Relaxed structures from a DFT study of the Si vacancy at the C core of the basal 30° Shockley partial in SiC (P63mc)

They can include metastable forms and reference structures, such as a clean host or a free molecule. Learned potentials proposed many of the starting structures, and made any amorphous part.

The defect in the dipole's cell (C448Si447, charge +1, net moment 1 μB), relaxed in r2SCAN:
895
Lattice="19.1785 -20.1684 -0.681 18.2296 20.1684 0.7312 0 0 12.3107" pbc="T T T"
Si 20.818 -2.201 0.134
C 15.368 -0.359 0.094
Si 11.839 0.22 0.111
C 17.271 -17.958 0.187
Si 20.839 -17.334 0.189
C 20.889 -15.443 0.244
C 20.897 -5.353 0.243
Si 19.108 -4.732 0.233
C 19.05 -2.835 0.163
C 24.43 -2.799 0.184
Si 15.505 -2.246 0.216
Si 26.209 -2.137 0.194
C 15.552 -15.434 0.282
Si 19.114 -14.81 0.256
C 19.141 -12.913 0.288
C 24.499 -12.923 0.308
Si 15.585 -12.288 0.323
Si 20.925 -12.289 0.288
C 15.592 -10.401 0.324
C 20.932 -10.397 0.3
Si 17.37 -9.773 0.302
Si 22.714 -9.762 0.319
C 17.363 -7.879 0.286
C 22.707 -7.86 0.314
Si 15.586 -7.265 0.305
Si 20.92 -7.245 0.283
C 15.566 -5.377 0.281
Si 13.787 -4.774 0.331
Si 24.474 -4.696 0.276
C 13.754 -2.878 0.317
C 13.805 -12.901 0.362
C 10.258 -10.384 0.425
C 26.288 -10.404 0.377
Si 12.037 -9.77 0.376
Si 28.071 -9.771 0.441
C 12.036 -7.883 0.36
Si 10.259 -7.27 0.412
Si 26.286 -7.212 0.386
C 10.26 -5.382 0.418
C 26.281 -5.3 0.355
Si 10.233 -2.341 0.448
C 10.246 -0.523 0.425
C 28.067 -7.859 0.469
Si 8.477 -4.782 0.505
Si 29.897 -4.701 0.538
C 31.674 -5.355 0.59
C 8.482 -2.911 0.561
C 29.941 -2.803 0.599
Si 5.019 -2.217 0.644
C 3.236 -2.84 0.66
Si 31.755 -2.193 0.685
C 5.116 -0.322 0.729
Si 8.643 0.28 0.748
C 31.881 -0.298 0.833
Si 3.347 0.313 0.763
Si 35.424 0.32 0.833
Si 30.143 0.344 0.907
C 3.433 2.202 0.866
Si 7.04 2.805 0.936
C 8.834 2.14 0.995
C 30.201 2.243 1.022
Si 33.74 2.845 0.958
C 7.085 4.694 0.989
Si 5.298 5.344 0.958
Si 7.11 7.861 1.032
Si 28.479 2.973 1.138
Si 10.69 5.287 1.106
Si 32.017 5.375 1.067
C 10.687 7.2 1.111
C 12.485 4.649 1.224
C 28.489 4.829 1.16
Si 26.709 5.423 1.237
C 26.708 7.302 1.228
Si 12.468 7.838 1.185
Si 28.487 7.908 1.17
C 12.464 9.74 1.202
Si 24.928 10.406 1.223
C 24.935 12.291 1.217
Si 12.473 12.919 1.24
C 24.994 2.253 1.312
Si 12.525 2.754 1.322
C 17.858 4.717 1.345
C 23.179 4.754 1.317
Si 16.069 5.334 1.307
Si 21.402 5.373 1.336
C 16.046 7.23 1.265
C 21.382 7.264 1.302
Si 17.824 7.87 1.292
Si 23.154 7.899 1.279
C 17.816 9.758 1.284
C 23.151 9.78 1.261
Si 14.247 10.381 1.25
Si 19.596 10.397 1.286
C 14.254 12.283 1.274
C 19.605 12.291 1.294
Si 17.828 12.912 1.302
Si 23.162 12.914 1.264
C 17.856 14.802 1.334
C 23.184 14.8 1.294
Si 16.084 15.436 1.333
Si 21.417 15.434 1.332
Si 25.07 0.353 1.434
C 14.338 2.167 1.417
C 19.697 2.213 1.421
Si 17.91 2.832 1.419
Si 23.22 2.865 1.367
C 16.137 17.332 1.395
Si 17.927 17.963 1.412
C 23.337 -0.297 1.524
Si 19.801 0.319 1.531
C 18.008 19.858 1.49
C 18.046 -0.326 1.572
Si 14.471 0.285 1.625
C 19.934 -17.959 1.714
Si 18.168 -17.329 1.734
C 16.4 -2.854 1.749
C 21.727 -2.822 1.696
Si 18.155 -2.215 1.693
Si 23.5 -2.181 1.688
C 12.713 -0.382 1.713
C 18.216 -15.439 1.79
Si 16.446 -14.805 1.821
Si 21.789 -14.812 1.793
C 21.817 -12.914 1.825
Si 18.252 -12.29 1.832
Si 23.604 -12.291 1.845
C 18.26 -10.401 1.839
Si 20.04 -9.768 1.837
C 20.032 -7.872 1.824
Si 18.251 -7.256 1.819
C 18.229 -5.367 1.785
C 23.582 -5.334 1.818
Si 16.448 -4.748 1.805
Si 21.783 -4.718 1.776
C 27.206 -2.721 1.813
Si 12.844 -2.264 1.85
C 16.471 -12.911 1.853
Si 12.923 -12.274 1.912
C 12.928 -10.394 1.907
C 23.609 -10.394 1.864
Si 14.705 -9.775 1.869
Si 25.393 -9.759 1.907
C 14.7 -7.884 1.852
C 25.388 -7.848 1.915
Si 12.921 -7.277 1.892
Si 23.598 -7.23 1.858
C 12.907 -5.393 1.883
Si 27.192 -4.655 1.9
Si 9.366 -9.769 1.971
C 9.367 -7.888 1.958
Si 7.591 -7.275 2.022
Si 28.967 -7.226 2.026
C 7.599 -5.401 2.049
C 28.977 -5.32 2.046
Si 11.128 -4.787 1.966
C 11.1 -2.892 1.995
Si 5.838 -4.749 2.107
Si 7.647 -2.255 2.136
Si 29.053 -2.16 2.14
Si 32.583 -4.725 2.154
C 5.872 -2.857 2.169
C 32.635 -2.827 2.223
Si 2.356 -2.208 2.211
Si 34.435 -2.203 2.262
C 7.754 -0.359 2.255
C 2.434 -0.312 2.283
Si 0.675 0.318 2.308
Si 5.993 0.297 2.298
Si 27.634 0.55 2.344
C 34.524 -0.307 2.361
Si 32.764 0.328 2.398
C 6.115 2.184 2.44
Si 4.337 2.828 2.426
C 29.273 -0.293 2.451
C 32.846 2.219 2.492
C 4.39 4.718 2.482
Si 9.771 2.738 2.61
Si 31.092 2.861 2.563
C 9.787 4.648 2.615
C 31.125 4.752 2.612
Si 7.995 5.315 2.551
C 8.005 7.223 2.576
Si 9.79 7.848 2.64
C 27.617 2.37 2.701
Si 29.369 5.42 2.691
C 13.37 7.217 2.739
C 29.376 7.299 2.701
C 9.787 9.752 2.669
Si 11.57 10.386 2.733
Si 25.849 2.919 2.821
C 15.185 4.703 2.85
C 25.825 4.793 2.794
Si 13.389 5.316 2.771
Si 24.052 5.399 2.84
C 18.717 7.251 2.839
C 24.042 7.284 2.816
Si 15.15 7.857 2.794
Si 20.492 7.884 2.838
Si 25.817 7.907 2.773
C 15.143 9.749 2.795
C 20.485 9.77 2.823
C 25.816 9.784 2.755
Si 16.925 10.389 2.82
Si 22.263 10.405 2.804
C 11.571 12.294 2.763
C 16.933 12.286 2.836
C 22.271 12.294 2.806
Si 15.154 12.911 2.823
Si 20.498 12.915 2.834
C 11.598 2.12 2.856
C 22.35 2.23 2.926
Si 15.239 2.82 2.942
Si 20.572 2.847 2.947
C 20.522 4.734 2.886
Si 18.741 5.358 2.879
C 15.18 14.804 2.856
C 20.522 14.803 2.865
Si 18.753 15.435 2.883
C 18.803 17.33 2.94
C 26.051 -0.247 2.987
Si 22.441 0.336 3.044
C 17.034 2.201 2.97
C 15.414 -0.341 3.146
C 20.69 -0.311 3.092
Si 17.154 0.309 3.095
C 19.049 -2.834 3.247
Si 20.815 -2.199 3.216
C 17.272 -17.957 3.265
Si 20.832 -17.33 3.267
C 20.886 -15.44 3.322
Si 19.111 -14.808 3.334
C 20.897 -5.353 3.323
Si 19.107 -4.73 3.313
C 24.446 -2.786 3.261
Si 15.503 -2.229 3.277
Si 26.236 -2.117 3.278
Si 11.779 0.247 3.282
C 15.553 -15.433 3.36
C 13.806 -12.902 3.44
C 19.14 -12.912 3.367
C 24.497 -12.92 3.386
Si 15.585 -12.289 3.4
Si 20.924 -12.288 3.366
C 15.594 -10.403 3.401
C 20.932 -10.397 3.378
Si 17.371 -9.774 3.38
Si 22.714 -9.762 3.398
C 12.037 -7.892 3.441
C 17.366 -7.88 3.363
C 22.706 -7.861 3.393
Si 15.588 -7.266 3.382
Si 20.92 -7.245 3.362
C 15.57 -5.379 3.357
C 26.283 -5.299 3.431
Si 13.793 -4.769 3.402
Si 24.48 -4.689 3.354
C 13.759 -2.877 3.362
C 10.256 -10.385 3.504
C 26.287 -10.402 3.455
Si 12.038 -9.775 3.455
Si 28.071 -9.768 3.519
C 28.068 -7.857 3.547
Si 10.253 -7.295 3.491
Si 26.286 -7.211 3.463
C 10.248 -5.428 3.501
Si 8.477 -4.794 3.588
Si 29.895 -4.702 3.621
Si 10.23 -2.33 3.603
C 31.674 -5.354 3.669
C 8.476 -2.918 3.65
C 3.22 -2.844 3.737
C 29.937 -2.805 3.689
Si 4.994 -2.219 3.724
Si 31.751 -2.189 3.77
C 5.064 -0.323 3.803
Si 3.319 0.315 3.837
C 31.862 -0.294 3.929
Si 8.577 0.263 3.858
Si 35.427 0.32 3.911
C 3.422 2.206 3.943
Si 30.103 0.352 4.002
Si 7.025 2.809 4.015
Si 33.74 2.845 4.035
Si 5.294 5.348 4.036
C 10.21 -0.513 4.144
C 8.804 2.14 4.073
C 30.204 2.241 4.106
C 7.077 4.699 4.066
Si 32.018 5.375 4.144
Si 7.108 7.864 4.11
Si 28.473 2.928 4.225
C 28.485 4.805 4.242
Si 10.693 5.302 4.18
C 10.688 7.211 4.187
Si 28.486 7.908 4.248
C 12.496 4.684 4.3
Si 26.711 5.417 4.315
C 16.048 7.239 4.347
C 26.708 7.298 4.306
Si 12.47 7.848 4.265
C 12.465 9.746 4.281
C 23.149 9.778 4.339
Si 14.249 10.384 4.329
Si 24.926 10.402 4.303
C 24.932 12.284 4.3
Si 12.474 12.919 4.318
Si 23.16 12.91 4.344
C 24.994 2.262 4.386
Si 12.531 2.797 4.381
Si 23.22 2.866 4.443
C 17.859 4.722 4.427
C 23.178 4.754 4.394
Si 16.073 5.346 4.39
Si 21.401 5.373 4.413
C 21.381 7.264 4.38
Si 17.825 7.873 4.372
Si 23.152 7.898 4.356
C 17.817 9.761 4.362
Si 19.597 10.398 4.364
C 14.255 12.285 4.352
C 19.606 12.292 4.373
Si 17.829 12.913 4.38
C 17.857 14.803 4.412
C 23.177 14.793 4.374
Si 16.084 15.436 4.411
Si 21.411 15.431 4.41
Si 25.109 0.37 4.495
C 14.351 2.189 4.48
C 19.698 2.214 4.503
Si 17.914 2.835 4.499
C 16.138 17.331 4.473
Si 17.928 17.963 4.491
C 23.356 -0.288 4.586
Si 19.793 0.32 4.617
C 18.01 19.859 4.569
C 12.845 -0.368 4.737
C 18.034 -0.32 4.665
Si 14.532 0.3 4.664
C 19.933 -17.959 4.794
Si 18.167 -17.329 4.814
C 16.385 -2.84 4.829
C 21.731 -2.818 4.773
Si 18.146 -2.209 4.774
Si 23.505 -2.173 4.762
C 18.215 -15.439 4.868
Si 16.445 -14.805 4.9
Si 21.786 -14.809 4.871
C 16.47 -12.911 4.932
C 21.816 -12.911 4.903
Si 18.251 -12.289 4.911
Si 23.604 -12.291 4.924
C 18.26 -10.4 4.918
C 23.609 -10.394 4.943
Si 14.708 -9.778 4.947
Si 20.039 -9.767 4.915
C 14.708 -7.892 4.929
C 20.03 -7.87 4.903
Si 18.249 -7.253 4.897
Si 23.599 -7.229 4.934
C 18.224 -5.362 4.864
C 23.583 -5.334 4.893
Si 16.441 -4.737 4.882
Si 21.785 -4.716 4.853
C 27.197 -2.731 4.894
Si 12.873 -2.26 4.894
Si 12.924 -12.274 4.99
C 12.929 -10.395 4.986
Si 25.393 -9.758 4.985
C 9.365 -7.894 5.043
C 25.389 -7.847 4.993
Si 12.934 -7.286 4.97
C 12.934 -5.413 4.96
Si 11.157 -4.843 5.021
Si 27.19 -4.658 4.978
C 11.172 -3.013 5.018
Si 9.364 -9.772 5.053
Si 7.59 -7.277 5.103
Si 28.966 -7.227 5.105
C 7.594 -5.403 5.128
C 28.974 -5.324 5.124
Si 5.831 -4.754 5.184
Si 32.585 -4.726 5.231
C 5.846 -2.867 5.244
Si 7.602 -2.248 5.203
Si 29.024 -2.148 5.219
C 32.64 -2.83 5.299
Si 2.356 -2.208 5.294
Si 34.438 -2.203 5.339
C 7.609 -0.356 5.308
C 2.435 -0.312 5.373
C 34.532 -0.307 5.437
Si 0.674 0.318 5.393
Si 5.922 0.306 5.372
C 29.161 -0.263 5.512
Si 32.777 0.33 5.467
C 6.094 2.192 5.516
Si 4.327 2.835 5.503
C 32.85 2.221 5.57
Si 31.097 2.864 5.637
C 4.385 4.724 5.559
Si 7.995 5.317 5.624
Si 9.783 2.749 5.66
C 9.789 4.657 5.683
C 31.126 4.753 5.689
C 8.005 7.225 5.653
Si 9.789 7.851 5.718
C 9.787 9.754 5.747
C 27.589 2.373 5.775
Si 29.371 5.422 5.761
C 13.37 7.221 5.822
C 29.376 7.3 5.776
C 25.815 9.781 5.835
Si 11.57 10.388 5.812
C 11.571 12.295 5.842
C 10.238 -0.517 5.886
C 11.622 2.16 5.893
Si 25.835 2.93 5.896
C 15.183 4.71 5.931
C 25.819 4.8 5.874
Si 13.388 5.322 5.853
Si 24.049 5.402 5.918
C 18.718 7.252 5.919
C 24.04 7.286 5.894
Si 15.151 7.859 5.876
Si 20.492 7.884 5.917
Si 25.816 7.906 5.851
C 15.143 9.751 5.874
C 20.486 9.77 5.902
Si 16.925 10.39 5.899
Si 22.263 10.404 5.884
C 16.934 12.287 5.914
C 22.272 12.293 5.887
Si 15.154 12.911 5.901
Si 20.498 12.915 5.914
C 15.182 14.803 5.934
C 20.522 14.802 5.946
C 25.945 -0.284 6.044
C 22.353 2.23 6.005
Si 15.234 2.827 6.012
Si 20.573 2.847 6.027
C 20.523 4.734 5.965
Si 18.742 5.359 5.959
Si 18.753 15.435 5.962
C 18.802 17.33 6.022
Si 22.452 0.336 6.114
Si 27.589 0.554 6.138
C 17.028 2.206 6.05
C 20.697 -0.311 6.17
Si 11.846 0.288 6.153
Si 17.13 0.315 6.193
C 17.271 -17.957 6.344
Si 20.834 -17.331 6.347
C 19.048 -2.832 6.323
C 24.431 -2.799 6.34
Si 20.816 -2.199 6.293
Si 26.209 -2.137 6.35
C 15.369 -0.32 6.261
C 15.552 -15.434 6.439
C 20.886 -15.441 6.401
Si 19.112 -14.808 6.412
C 19.14 -12.912 6.445
Si 20.924 -12.288 6.444
C 17.362 -7.875 6.442
Si 20.919 -7.244 6.439
C 15.561 -5.366 6.435
C 20.896 -5.352 6.4
Si 19.106 -4.729 6.39
Si 24.474 -4.696 6.432
Si 15.489 -2.207 6.361
C 13.805 -12.902 6.519
C 24.5 -12.924 6.463
Si 15.585 -12.288 6.48
C 15.593 -10.402 6.482
C 20.932 -10.396 6.457
C 26.287 -10.403 6.533
Si 12.038 -9.773 6.533
Si 17.369 -9.771 6.458
Si 22.714 -9.761 6.476
C 12.037 -7.888 6.519
C 22.706 -7.86 6.471
Si 15.583 -7.258 6.458
Si 26.286 -7.212 6.543
C 26.281 -5.3 6.51
Si 13.783 -4.739 6.484
C 13.737 -2.826 6.461
Si 10.255 -2.322 6.478
C 10.257 -10.386 6.584
Si 28.071 -9.769 6.598
C 28.067 -7.858 6.626
Si 10.254 -7.288 6.573
C 10.253 -5.42 6.575
C 31.675 -5.354 6.746
Si 8.485 -4.779 6.652
Si 29.897 -4.701 6.694
C 8.495 -2.9 6.69
Si 8.666 0.247 6.749
C 3.227 -2.843 6.821
C 29.941 -2.803 6.755
Si 5.004 -2.217 6.808
Si 31.756 -2.193 6.841
C 5.077 -0.323 6.909
Si 3.327 0.315 6.933
C 31.882 -0.298 6.988
Si 35.424 0.32 6.992
C 3.426 2.205 7.025
Si 30.143 0.344 7.062
C 8.834 2.119 7.117
Si 7.04 2.793 7.077
Si 33.74 2.845 7.114
C 7.086 4.688 7.139
Si 5.298 5.342 7.112
C 30.202 2.243 7.177
Si 32.017 5.375 7.223
Si 7.109 7.863 7.187
Si 28.479 2.973 7.294
C 28.489 4.829 7.316
Si 10.689 5.301 7.254
C 10.687 7.21 7.264
Si 12.469 7.846 7.346
Si 28.487 7.907 7.327
Si 12.511 2.786 7.437
C 12.485 4.674 7.383
Si 26.709 5.422 7.392
C 16.047 7.235 7.429
C 26.707 7.301 7.384
Si 23.153 7.899 7.435
C 12.465 9.746 7.36
C 17.816 9.76 7.44
C 23.15 9.779 7.418
Si 14.248 10.384 7.407
Si 19.596 10.398 7.442
Si 24.928 10.404 7.383
C 14.254 12.285 7.43
C 24.934 12.288 7.382
Si 12.474 12.919 7.396
Si 23.161 12.912 7.425
C 24.994 2.253 7.468
Si 23.22 2.866 7.524
C 17.858 4.72 7.507
C 23.179 4.754 7.473
Si 16.07 5.34 7.472
Si 21.402 5.373 7.492
C 21.382 7.264 7.458
Si 17.825 7.872 7.451
C 19.605 12.291 7.451
Si 17.829 12.913 7.459
C 17.856 14.803 7.491
C 23.181 14.795 7.458
Si 16.083 15.436 7.49
Si 21.415 15.432 7.491
Si 25.071 0.353 7.59
C 14.329 2.204 7.555
C 19.695 2.213 7.582
Si 17.909 2.834 7.577
C 16.136 17.332 7.552
Si 17.927 17.963 7.571
C 18.033 -0.323 7.741
C 23.338 -0.297 7.68
Si 19.794 0.32 7.694
C 18.008 19.859 7.652
Si 18.145 -2.212 7.85
Si 23.501 -2.181 7.844
Si 14.403 0.33 7.761
C 19.935 -17.959 7.873
Si 18.168 -17.33 7.892
C 18.216 -15.439 7.946
Si 21.791 -14.814 7.948
C 18.222 -5.362 7.941
Si 21.783 -4.718 7.932
C 16.384 -2.843 7.9
C 21.728 -2.822 7.853
C 12.574 -0.245 7.893
Si 16.446 -14.805 7.977
C 16.471 -12.911 8.01
C 21.818 -12.915 7.98
Si 18.251 -12.289 7.989
Si 23.605 -12.292 8.001
C 18.259 -10.399 7.996
C 23.61 -10.395 8.02
Si 14.704 -9.77 8.024
Si 20.039 -9.767 7.993
C 14.698 -7.878 8.006
C 20.029 -7.87 7.98
Si 12.922 -7.264 8.044
Si 18.247 -7.252 7.974
Si 23.598 -7.23 8.014
C 12.908 -5.373 8.034
C 23.582 -5.334 7.973
Si 16.44 -4.737 7.955
C 27.207 -2.721 7.968
Si 12.8 -2.175 7.978
Si 12.924 -12.273 8.069
C 12.928 -10.392 8.064
Si 9.366 -9.767 8.132
Si 25.393 -9.76 8.063
C 9.368 -7.885 8.124
C 25.388 -7.848 8.071
Si 11.132 -4.768 8.082
Si 27.192 -4.655 8.055
C 11.104 -2.882 8.051
Si 7.596 -7.263 8.182
Si 28.967 -7.226 8.182
C 7.612 -5.38 8.208
C 28.977 -5.32 8.201
Si 5.848 -4.742 8.261
Si 32.583 -4.725 8.31
C 5.893 -2.849 8.32
Si 7.676 -2.235 8.269
Si 29.053 -2.16 8.295
C 32.634 -2.827 8.379
Si 2.358 -2.207 8.373
Si 34.434 -2.203 8.418
C 7.829 -0.349 8.354
Si 6.039 0.295 8.433
C 2.436 -0.312 8.455
C 34.523 -0.307 8.518
Si 0.676 0.318 8.473
Si 27.634 0.55 8.499
C 29.273 -0.293 8.606
Si 32.764 0.328 8.554
C 6.129 2.181 8.591
C 32.845 2.219 8.648
Si 4.345 2.823 8.579
C 4.394 4.715 8.636
Si 9.762 2.732 8.716
Si 31.092 2.861 8.718
Si 7.995 5.31 8.7
C 8.007 7.219 8.73
C 11.513 0.418 8.849
C 9.79 4.641 8.755
C 31.125 4.752 8.768
Si 29.37 5.42 8.847
Si 9.79 7.845 8.796
C 9.787 9.749 8.826
C 11.562 1.995 8.903
C 27.618 2.37 8.857
C 25.826 4.793 8.95
Si 13.381 5.304 8.929
C 13.368 7.209 8.9
C 29.376 7.299 8.857
Si 25.818 7.907 8.929
C 25.817 9.783 8.913
Si 11.569 10.386 8.891
C 11.57 12.294 8.92
Si 25.85 2.919 8.977
C 15.177 4.69 9.016
C 20.523 4.734 9.043
Si 18.742 5.358 9.037
Si 24.053 5.399 8.995
C 18.718 7.251 8.997
C 24.043 7.285 8.972
Si 15.148 7.855 8.954
Si 20.492 7.884 8.995
C 15.141 9.748 8.952
C 20.486 9.77 8.98
Si 16.924 10.389 8.976
Si 22.262 10.405 8.962
C 16.932 12.286 8.992
C 22.271 12.294 8.966
Si 15.153 12.911 8.979
Si 20.497 12.916 8.992
C 15.18 14.804 9.012
C 20.522 14.803 9.025
Si 18.753 15.435 9.04
C 26.052 -0.247 9.142
C 17.016 2.196 9.128
C 22.349 2.229 9.082
Si 15.22 2.802 9.089
Si 20.571 2.847 9.104
C 18.804 17.33 9.1
C 20.69 -0.313 9.248
Si 22.441 0.335 9.2
C 15.338 -0.348 9.303
Si 17.123 0.308 9.257
C 17.272 -17.957 9.421
Si 20.841 -17.334 9.423
C 19.046 -2.835 9.4
C 24.447 -2.787 9.416
Si 15.487 -2.228 9.423
Si 20.814 -2.2 9.371
Si 26.237 -2.117 9.433
C 15.553 -15.434 9.515
C 20.89 -15.443 9.478
Si 19.114 -14.81 9.489
C 19.141 -12.913 9.522
C 24.5 -12.924 9.541
Si 20.925 -12.29 9.521
C 20.932 -10.397 9.533
Si 17.368 -9.77 9.535
C 17.358 -7.873 9.519
C 22.705 -7.862 9.548
Si 15.579 -7.255 9.536
Si 20.919 -7.244 9.517
C 15.553 -5.358 9.511
C 20.895 -5.353 9.478
Si 19.106 -4.731 9.467
Si 24.481 -4.689 9.509
C 13.713 -2.802 9.524
C 10.499 -0.312 9.48
C 13.806 -12.901 9.596
Si 15.585 -12.287 9.556
C 15.592 -10.399 9.557
C 26.288 -10.406 9.61
Si 12.037 -9.768 9.609
Si 22.714 -9.763 9.553
C 12.036 -7.88 9.594
Si 10.26 -7.267 9.646
Si 26.286 -7.212 9.619
C 10.268 -5.382 9.649
C 26.283 -5.3 9.586
Si 13.771 -4.738 9.558
Si 10.324 -2.206 9.605
C 10.258 -10.382 9.661
Si 28.071 -9.771 9.675
C 28.068 -7.859 9.702
Si 8.507 -4.744 9.735
C 31.674 -5.355 9.824
Si 29.895 -4.702 9.776
C 8.552 -2.843 9.785
C 29.937 -2.805 9.845
C 3.239 -2.839 9.894
Si 5.023 -2.215 9.877
Si 31.75 -2.189 9.926
Si 8.758 0.304 9.932
C 5.126 -0.321 9.96
Si 3.354 0.313 9.997
C 31.861 -0.294 10.085
Si 35.426 0.32 10.068
C 3.438 2.202 10.1
Si 30.102 0.352 10.157
C 8.834 2.16 10.215
Si 7.043 2.804 10.163
Si 33.74 2.846 10.191
C 7.085 4.694 10.219
Si 5.299 5.344 10.191
C 30.204 2.241 10.261
Si 10.689 5.275 10.329
Si 32.018 5.375 10.3
C 10.688 7.193 10.342
Si 7.11 7.859 10.265
Si 28.473 2.928 10.381
C 12.476 4.607 10.433
C 28.485 4.805 10.397
Si 12.467 7.838 10.421
Si 28.487 7.911 10.404
C 12.463 9.74 10.437
C 24.994 2.262 10.541
Si 12.493 2.686 10.494
C 23.179 4.755 10.55
Si 16.069 5.334 10.546
Si 26.711 5.418 10.47
C 16.047 7.23 10.503
C 21.383 7.265 10.535
C 26.709 7.299 10.461
Si 17.824 7.87 10.528
Si 23.154 7.899 10.512
C 17.816 9.759 10.518
C 23.151 9.78 10.495
Si 14.246 10.381 10.485
Si 19.595 10.397 10.52
Si 24.928 10.407 10.458
C 14.253 12.283 10.507
C 19.604 12.291 10.529
C 24.934 12.291 10.454
Si 12.473 12.918 10.474
Si 17.828 12.912 10.536
Si 23.162 12.916 10.499
C 23.185 14.801 10.53
Si 25.111 0.37 10.65
C 14.303 2.11 10.639
Si 23.221 2.867 10.598
C 17.857 4.716 10.582
Si 21.403 5.373 10.569
C 17.856 14.802 10.569
Si 16.084 15.435 10.567
Si 21.419 15.435 10.566
C 16.137 17.331 10.629
Si 17.928 17.963 10.648
C 23.358 -0.289 10.74
C 19.692 2.211 10.658
Si 17.905 2.83 10.655
C 18.009 19.858 10.728
C 18.025 -0.327 10.81
Si 19.79 0.318 10.767
C 19.938 -17.961 10.948
C 21.732 -2.82 10.926
Si 18.143 -2.216 10.925
Si 23.506 -2.174 10.916
Si 14.489 0.233 10.852
Si 18.17 -17.331 10.968
C 18.217 -15.44 11.023
Si 21.791 -14.813 11.026
C 18.222 -5.364 11.018
C 23.583 -5.334 11.047
Si 16.439 -4.742 11.034
Si 21.786 -4.717 11.008
C 16.377 -2.845 10.976
C 27.198 -2.732 11.05
Si 16.447 -14.806 11.054
C 16.471 -12.911 11.086
C 21.818 -12.915 11.058
Si 12.924 -12.272 11.145
Si 18.252 -12.29 11.065
Si 23.605 -12.292 11.079
C 12.928 -10.39 11.14
C 18.259 -10.4 11.072
C 23.61 -10.395 11.098
Si 14.705 -9.771 11.101
Si 20.039 -9.768 11.07
Si 25.394 -9.76 11.14
C 14.7 -7.88 11.084
C 20.029 -7.871 11.057
C 25.389 -7.848 11.147
Si 12.923 -7.271 11.121
Si 18.247 -7.254 11.052
Si 23.599 -7.23 11.089
C 12.914 -5.383 11.113
Si 27.19 -4.659 11.133
Si 12.89 -2.257 11.122
Si 9.367 -9.762 11.207
C 9.371 -7.877 11.195
Si 11.148 -4.766 11.171
C 11.14 -2.854 11.174
Si 7.595 -7.262 11.25
Si 28.966 -7.228 11.26
C 7.61 -5.381 11.271
C 28.974 -5.324 11.28
Si 5.846 -4.741 11.335
Si 32.585 -4.726 11.386
C 5.89 -2.849 11.394
Si 2.364 -2.207 11.446
Si 7.668 -2.232 11.351
Si 29.024 -2.149 11.375
C 7.797 -0.34 11.444
C 32.639 -2.831 11.454
Si 34.437 -2.203 11.494
C 2.45 -0.312 11.522
Si 0.682 0.317 11.545
Si 6.023 0.303 11.514
C 34.53 -0.308 11.592
Si 32.775 0.33 11.622
C 29.161 -0.263 11.668
C 6.125 2.187 11.672
C 32.849 2.221 11.725
Si 4.344 2.826 11.658
C 4.393 4.717 11.714
Si 9.779 2.721 11.82
Si 31.096 2.864 11.792
C 9.798 4.633 11.845
C 31.126 4.753 11.844
Si 7.999 5.307 11.782
C 8.008 7.217 11.809
C 27.589 2.373 11.93
Si 29.371 5.423 11.916
C 29.377 7.301 11.931
Si 9.792 7.841 11.873
C 9.787 9.747 11.902
C 25.82 4.8 12.029
Si 13.374 5.28 11.995
C 13.364 7.193 11.969
C 24.042 7.287 12.049
Si 15.145 7.848 12.027
Si 25.818 7.909 12.005
C 15.139 9.744 12.029
C 25.819 9.786 11.988
Si 11.569 10.385 11.967
Si 22.263 10.405 12.038
C 11.57 12.293 11.997
C 22.271 12.296 12.04
C 11.638 2.071 12.051
Si 25.835 2.93 12.051
C 15.173 4.678 12.077
C 20.524 4.733 12.119
Si 18.743 5.357 12.112
Si 24.05 5.403 12.073
C 18.719 7.25 12.072
Si 20.493 7.884 12.072
C 20.486 9.77 12.057
Si 16.922 10.386 12.054
C 16.931 12.284 12.069
Si 15.153 12.91 12.056
Si 20.498 12.916 12.068
C 15.181 14.802 12.089
C 20.524 14.804 12.099
Si 18.755 15.436 12.117
C 25.945 -0.284 12.199
C 17.016 2.192 12.203
C 22.353 2.229 12.158
Si 15.215 2.791 12.177
Si 20.573 2.846 12.179
C 18.807 17.331 12.175
C 20.699 -0.313 12.318
Si 17.136 0.304 12.334
Si 22.453 0.335 12.266
Si 27.588 0.554 12.293
